Relaxed structures: P4/nmm BiOI(001) on P4/nmm NdSF(001)

1 cell of BiOI(001) on 1 of NdSF(001), with [010] along [100]; the film is strained by −1.6% and −1.6% in the plane and +3.6% along its normal. The learned potential PET-MAD placed the film on the substrate, for up to three pairs of terminations. DFT then relaxed up to 6 Å on each side of the interface, with the rest of the substrate held and the rest of the film rigid, and the same atoms of each slab alone.

The interface (4 Bi, 6 F, 4 I, 6 Nd, 4 O and 6 S atoms), relaxed in r2SCAN+rVV10:
30
Lattice="3.932 0 0 0 3.932 0 0 0 51.2" pbc="T T F"
S 1.971 3.931 6.745
Nd 0.006 1.96 7.699
F 1.969 1.962 9.356
F 0.007 3.928 9.358
Nd 1.966 3.93 10.997
S 0 1.966 11.895
S 1.966 0 13.947
Nd 0 1.966 14.798
F 0 0 16.37
F 1.966 1.966 16.37
Nd 1.966 0 17.943
S 0 1.966 18.794
S 1.966 0 20.846
Nd 0 1.966 21.707
F 0 0 23.274
F 1.966 1.966 23.274
Nd 1.966 3.932 24.856
S 0 1.965 25.766
I 1.965 3.93 28.493
Bi 3.931 1.964 30.348
O 1.965 1.964 31.587
O 3.93 3.93 31.587
Bi 1.964 3.93 32.828
I 3.93 1.964 34.715
I 1.964 3.929 38.022
Bi 3.931 1.964 39.907
O 1.964 1.963 41.147
O 3.931 3.928 41.151
Bi 1.961 3.928 42.394
I 3.929 1.964 44.281

The strained slab of P4/nmm BiOI(001) alone (4 Bi, 4 I and 4 O atoms), relaxed in r2SCAN+rVV10:
12
Lattice="3.932 0 0 0 3.932 0 0 0 30.24" pbc="T T F"
I 1.965 3.93 7.207
Bi 3.926 1.96 9.094
O 1.963 1.962 10.338
O 3.929 3.927 10.337
Bi 1.964 3.929 11.581
I 3.929 1.963 13.467
I 1.963 3.928 16.775
Bi 3.93 1.963 18.659
O 1.964 1.961 19.9
O 3.93 3.927 19.904
Bi 1.96 3.926 21.146
I 3.929 1.962 23.033
